Relaxed structures: Fm-3m NaCl(100) on R-3m NaErS2(0001)

5 cells of NaCl(100) on 6 of NaErS2(0001), with [011] along [11-20]; the film is strained by +3.6% and −0.3% in the plane and −0.4% along its normal. The learned potential PET-MAD placed the film on the substrate, for up to three pairs of terminations. DFT then relaxed up to 6 Å on each side of the interface, with the rest of the substrate held and the rest of the film rigid, and the same atoms of each slab alone.

The interface (35 Cl, 18 Er, 53 Na and 36 S atoms), relaxed in r2SCAN+rVV10:
142
Lattice="-1.957 3.3896 0 -17.6129 -10.1688 0 0 0 51.2" pbc="T T F"
Na -15.683 -6.795 6.547
Na -9.812 -3.405 6.547
Na -3.941 -0.016 6.547
S -13.706 -7.913 7.913
S -7.835 -4.523 7.913
S -1.964 -1.134 7.913
S -17.612 -7.907 7.967
S -11.741 -4.517 7.967
S -5.87 -1.127 7.967
Er -13.685 -5.643 9.447
Er -7.814 -2.253 9.447
Er -1.943 1.136 9.447
Er -15.679 -9.05 9.497
Er -9.808 -5.661 9.497
Er -3.937 -2.271 9.497
S -15.639 -6.767 10.999
S -11.762 -6.79 11.003
S -9.768 -3.377 10.999
S -5.891 -3.4 11.003
S -3.897 0.012 10.999
S -0.02 -0.01 11.003
Na -17.613 -7.909 12.782
Na -13.699 -7.909 12.782
Na -11.742 -4.519 12.782
Na -7.828 -4.52 12.782
Na -5.871 -1.13 12.782
Na -1.957 -1.13 12.782
S -15.656 -9.039 14.558
S -13.699 -5.649 14.558
S -9.785 -5.649 14.558
S -7.828 -2.26 14.558
S -3.914 -2.26 14.558
S -1.957 1.13 14.558
Er -15.656 -6.779 16.055
Er -11.742 -6.779 16.055
Er -9.785 -3.39 16.055
Er -5.871 -3.39 16.055
Er -3.914 0 16.055
Er 0 0 16.055
S -17.613 -7.909 17.552
S -13.699 -7.909 17.552
S -11.742 -4.519 17.552
S -7.828 -4.52 17.552
S -5.871 -1.13 17.552
S -1.957 -1.13 17.552
Na -15.656 -9.039 19.328
Na -13.699 -5.649 19.328
Na -9.785 -5.649 19.328
Na -7.828 -2.26 19.328
Na -3.914 -2.26 19.328
Na -1.957 1.13 19.328
S -15.681 -6.794 21.123
S -11.745 -6.781 21.075
S -9.799 -3.398 21.078
S -5.843 -3.374 21.098
S -17.599 -10.161 21.17
S -3.889 0.015 21.161
Er -17.594 -7.899 22.649
Er -13.663 -7.889 22.602
Er -11.762 -4.531 22.583
Er -7.816 -4.513 22.57
Er -5.907 -1.151 22.639
Er -1.946 -1.123 22.639
S -9.807 -5.662 24.079
S -13.685 -5.641 24.051
S -7.845 -2.269 24.058
S -3.917 -2.261 24.116
S -15.643 -9.032 24.181
S -1.919 1.152 24.206
Na -9.793 -3.394 25.463
Na -15.531 -6.707 25.643
Na -3.966 -0.029 25.561
Na -17.589 -10.155 26.152
Cl -17.187 -7.664 27.676
Na -11.179 -6.454 27.796
Cl -13.945 -5.792 27.942
Cl -10.294 -3.683 28.003
Cl -3.416 0.291 28.016
Cl -6.792 -1.659 28.08
Na -7.43 -4.287 28.16
Na -4.09 -2.358 28.215
Na -14.661 -8.465 28.3
Cl -11.117 -6.418 30.695
Na -17.478 -7.831 30.761
Na -13.838 -5.73 30.81
Cl -7.6 -4.386 30.839
Na -10.33 -3.703 30.811
Na -6.756 -1.639 30.849
Cl -0.507 -0.292 30.833
Na -3.188 0.42 30.751
Cl -14.634 -8.448 30.878
Cl -4.056 -2.34 30.883
Na -14.624 -8.442 33.59
Cl -17.364 -7.764 33.59
Na -11.102 -6.409 33.59
Cl -13.841 -5.731 33.59
Na -7.579 -4.375 33.59
Cl -10.319 -3.697 33.59
Na -4.057 -2.341 33.59
Cl -6.796 -1.663 33.59
Na -0.534 -0.307 33.59
Cl -3.274 0.371 33.59
Cl -14.624 -8.442 36.353
Na -17.364 -7.764 36.353
Cl -11.102 -6.409 36.353
Na -13.841 -5.731 36.353
Cl -7.579 -4.375 36.353
Na -10.319 -3.697 36.353
Cl -4.057 -2.341 36.353
Na -6.796 -1.663 36.353
Cl -0.534 -0.307 36.353
Na -3.274 0.371 36.353
Na -14.624 -8.442 39.116
Cl -17.364 -7.764 39.116
Na -11.102 -6.409 39.116
Cl -13.841 -5.731 39.116
Na -7.579 -4.375 39.116
Cl -10.319 -3.697 39.116
Na -4.057 -2.341 39.116
Cl -6.796 -1.663 39.116
Na -0.534 -0.307 39.116
Cl -3.274 0.371 39.116
Cl -14.623 -8.443 41.868
Na -17.351 -7.758 41.898
Cl -11.101 -6.409 41.868
Na -13.828 -5.724 41.898
Cl -7.578 -4.376 41.868
Na -10.306 -3.691 41.898
Na -6.783 -1.657 41.898
Cl -0.533 -0.308 41.868
Na -3.261 0.377 41.898
Cl -6.012 1.048 41.868
Na -16.576 -5.052 44.59
Na -13.053 -3.019 44.59
Na -9.531 -0.985 44.59
Na -6.008 1.049 44.59
Na -2.486 3.083 44.59
Cl -17.36 -7.766 44.693
Cl -13.838 -5.733 44.693
Cl -10.315 -3.699 44.693
Cl -6.793 -1.665 44.693
Cl -3.27 0.369 44.693

The strained slab of Fm-3m NaCl(100) alone (35 Cl and 35 Na atoms), relaxed in r2SCAN+rVV10:
70
Lattice="-1.957 3.3896 0 -17.6129 -10.1688 0 0 0 30.24" pbc="T T F"
Cl -17.33 -7.756 6.784
Cl -13.803 -5.718 6.784
Cl -10.282 -3.683 6.785
Cl -6.76 -1.649 6.781
Cl -3.237 0.382 6.787
Na -16.542 -5.042 6.892
Na -13.019 -3.005 6.889
Na -9.498 -0.969 6.886
Na -5.977 1.059 6.886
Na -2.455 3.093 6.889
Na -17.332 -7.757 9.569
Na -13.801 -5.713 9.568
Cl -16.549 -5.042 9.602
Na -10.283 -3.684 9.568
Cl -13.022 -3.004 9.603
Na -6.76 -1.649 9.574
Cl -9.502 -0.972 9.603
Na -3.237 0.384 9.568
Cl -5.981 1.061 9.604
Cl -2.46 3.092 9.605
Cl -17.333 -7.75 12.356
Cl -13.81 -5.717 12.356
Na -16.55 -5.039 12.356
Cl -10.288 -3.683 12.356
Na -13.027 -3.005 12.356
Cl -6.765 -1.649 12.356
Na -9.505 -0.971 12.356
Cl -3.242 0.384 12.356
Na -5.982 1.062 12.356
Na -2.46 3.096 12.356
Na -17.333 -7.75 15.119
Na -13.81 -5.717 15.119
Cl -16.55 -5.039 15.119
Na -10.288 -3.683 15.119
Cl -13.027 -3.005 15.119
Na -6.765 -1.649 15.119
Cl -9.505 -0.971 15.119
Na -3.242 0.384 15.119
Cl -5.982 1.062 15.119
Cl -2.46 3.096 15.119
Cl -17.333 -7.75 17.882
Cl -13.81 -5.717 17.882
Na -16.55 -5.039 17.882
Cl -10.288 -3.683 17.882
Na -13.027 -3.005 17.882
Cl -6.765 -1.649 17.882
Na -9.505 -0.971 17.882
Cl -3.242 0.384 17.882
Na -5.982 1.062 17.882
Na -2.46 3.096 17.882
Cl -16.549 -5.04 20.634
Cl -13.026 -3.006 20.634
Cl -9.504 -0.972 20.634
Cl -5.981 1.062 20.634
Cl -2.458 3.095 20.634
Na -17.32 -7.744 20.664
Na -13.797 -5.71 20.664
Na -10.274 -3.677 20.664
Na -6.752 -1.643 20.664
Na -3.229 0.391 20.664
Na -16.544 -5.039 23.356
Na -13.022 -3.005 23.356
Na -9.499 -0.971 23.356
Na -5.977 1.063 23.356
Na -2.454 3.096 23.356
Cl -17.329 -7.753 23.459
Cl -13.807 -5.719 23.459
Cl -10.284 -3.685 23.459
Cl -6.761 -1.651 23.459
Cl -3.239 0.382 23.459
